Relaxed surfaces of NiCo4Te10 (C2/m)

Miller indices refer to the conventional cell with roughly a = 32.5 Å, b = 3.8 Å, c = 5.5 Å, beta = 88.6°. A slab's termination, or an adsorbate's site, needn't be the most stable one. Unless it was free, the lattice is the bulk crystal's, which may come from another functional.

A (001) slab (16 Co, 4 Ni and 40 Te atoms), relaxed in r2SCAN:
60
Lattice="7.6491 0 0 1.9123 16.2627 0 0 0 25.1708" pbc="T T F"
Te 3.827 2.601 8.276
Te 7.651 2.206 8.503
Te 1.944 5.423 8.485
Te 5.706 5.427 8.486
Te 3.822 8.716 8.479
Te 7.651 8.69 8.474
Te 5.741 12.038 8.593
Te 1.907 12.086 8.627
Te 3.931 15.243 8.721
Te 7.538 15.254 8.727
Co 3.821 6.543 9.801
Co 7.654 6.547 9.821
Co 1.908 9.811 9.81
Co 5.742 9.794 9.818
Co 1.954 3.25 9.856
Co 5.698 3.25 9.855
Ni 1.915 16.238 9.889
Co 3.866 13.118 10.017
Co 7.606 13.128 10.019
Te 2.005 1.028 11.012
Te 5.646 1.027 11.012
Te 7.651 4.294 11.095
Te 1.911 7.633 11.088
Te 5.742 7.627 11.09
Te 3.818 10.826 11.121
Te 7.658 10.84 11.125
Te 3.827 4.368 11.168
Te 1.914 14.074 11.303
Te 5.735 13.889 11.477
Ni 7.651 0.306 12.592
Ni 5.735 16.23 12.579
Te 7.651 2.647 13.694
Te 3.823 2.462 13.868
Te 1.919 5.71 14.049
Te 5.728 5.696 14.046
Te 1.91 12.168 14.003
Te 3.826 8.903 14.083
Te 7.644 8.909 14.081
Te 5.735 12.242 14.076
Te 3.732 15.509 14.158
Te 7.74 15.51 14.159
Co 1.871 3.418 15.154
Co 5.779 3.408 15.152
Ni 3.822 0.299 15.282
Co 5.732 9.99 15.35
Co 3.783 13.286 15.315
Co 7.688 13.286 15.316
Co 3.829 6.725 15.361
Co 7.644 6.742 15.353
Co 1.915 9.993 15.369
Te 1.806 1.294 16.45
Te 5.848 1.282 16.444
Te 3.83 4.45 16.544
Te 7.645 4.498 16.578
Te 1.914 7.821 16.692
Te 5.734 7.847 16.696
Te 3.793 11.113 16.686
Te 7.68 11.109 16.684
Te 5.735 14.33 16.668
Te 1.91 13.936 16.895

A (001) slab with F added as an adsorbate (16 Co, 1 F, 4 Ni and 40 Te atoms), relaxed in r2SCAN with the first 31 atoms held:
61
Lattice="7.6491 0 0 1.9123 16.2627 0 0 0 25.1708" pbc="T T F"
Te 3.827 2.601 7.026
Te 1.944 5.423 7.235
Te 5.706 5.427 7.236
Te 3.822 8.716 7.229
Te 7.651 8.69 7.224
Te 7.651 2.206 7.253
Te 5.741 12.038 7.343
Te 1.907 12.086 7.377
Te 3.931 15.243 7.471
Te 7.538 15.254 7.477
Co 1.954 3.25 8.606
Co 5.698 3.25 8.605
Co 3.821 6.543 8.551
Co 7.654 6.547 8.571
Co 1.908 9.811 8.56
Co 5.742 9.794 8.568
Ni 1.915 16.238 8.639
Co 3.866 13.118 8.767
Co 7.606 13.128 8.769
Te 2.005 1.028 9.762
Te 5.646 1.027 9.762
Te 7.651 4.294 9.845
Te 1.911 7.633 9.838
Te 5.742 7.627 9.84
Te 3.827 4.368 9.918
Te 3.818 10.826 9.871
Te 7.658 10.84 9.875
Te 1.914 14.074 10.053
Te 5.735 13.889 10.227
Ni 7.651 0.306 11.342
Ni 5.735 16.23 11.329
Te 7.656 2.642 12.441
Te 3.829 2.455 12.605
Te 1.926 5.707 12.78
Te 5.734 5.695 12.779
Te 3.825 8.892 12.795
Te 7.659 8.896 12.792
Te 1.914 12.144 12.815
Te 5.74 12.237 12.864
Te 3.724 15.497 12.922
Te 7.753 15.495 12.921
Co 1.881 3.413 13.9
Co 5.781 3.406 13.897
Ni 3.825 0.284 14.032
Co 3.833 6.718 14.099
Co 7.653 6.733 14.089
Co 1.921 9.938 14.118
Co 5.741 9.936 14.068
Co 3.778 13.259 14.143
Co 7.701 13.259 14.146
Te 1.828 1.303 15.201
Te 5.835 1.294 15.193
Te 3.833 4.447 15.284
Te 7.651 4.492 15.316
Te 5.742 7.805 15.436
Te 3.854 11.033 15.398
Te 7.631 11.03 15.399
Te 1.921 7.785 15.456
Te 5.739 14.327 15.457
Te 1.915 14.113 15.582
F 1.918 12.919 17.132

A (001) slab with F added as an adsorbate (16 Co, 1 F, 4 Ni and 40 Te atoms), relaxed in r2SCAN with the first 31 atoms held:
61
Lattice="7.6491 0 0 1.9123 16.2627 0 0 0 25.1708" pbc="T T F"
Te 3.827 2.601 7.026
Te 1.944 5.423 7.235
Te 5.706 5.427 7.236
Te 3.822 8.716 7.229
Te 7.651 8.69 7.224
Te 7.651 2.206 7.253
Te 5.741 12.038 7.343
Te 1.907 12.086 7.377
Te 3.931 15.243 7.471
Te 7.538 15.254 7.477
Co 1.954 3.25 8.606
Co 5.698 3.25 8.605
Co 3.821 6.543 8.551
Co 7.654 6.547 8.571
Co 1.908 9.811 8.56
Co 5.742 9.794 8.568
Ni 1.915 16.238 8.639
Co 3.866 13.118 8.767
Co 7.606 13.128 8.769
Te 2.005 1.028 9.762
Te 5.646 1.027 9.762
Te 7.651 4.294 9.845
Te 1.911 7.633 9.838
Te 5.742 7.627 9.84
Te 3.827 4.368 9.918
Te 3.818 10.826 9.871
Te 7.658 10.84 9.875
Te 1.914 14.074 10.053
Te 5.735 13.889 10.227
Ni 7.651 0.306 11.342
Ni 5.735 16.23 11.329
Te 7.714 2.62 12.533
Te 3.843 2.5 12.642
Te 1.894 12.181 12.744
Te 1.937 5.728 12.827
Te 5.759 5.708 12.811
Te 3.831 8.937 12.818
Te 7.651 8.914 12.831
Te 5.744 12.238 12.813
Te 3.757 15.487 12.834
Te 7.711 15.546 12.921
Co 5.806 3.428 13.94
Co 1.937 3.45 14
Co 3.789 13.272 14.028
Ni 3.72 0.336 14.087
Co 3.862 6.77 14.106
Co 7.665 6.756 14.126
Co 1.913 10.014 14.106
Co 5.743 10.001 14.097
Co 7.673 13.308 14.052
Te 5.791 1.267 15.181
Te 3.88 4.531 15.3
Te 1.936 1.424 15.418
Te 7.661 4.524 15.375
Te 1.941 7.852 15.442
Te 3.798 11.129 15.424
Te 7.68 11.133 15.426
Te 5.697 14.324 15.41
Te 5.758 7.873 15.457
Te 1.913 14.008 15.584
F 2.919 2.027 17.006
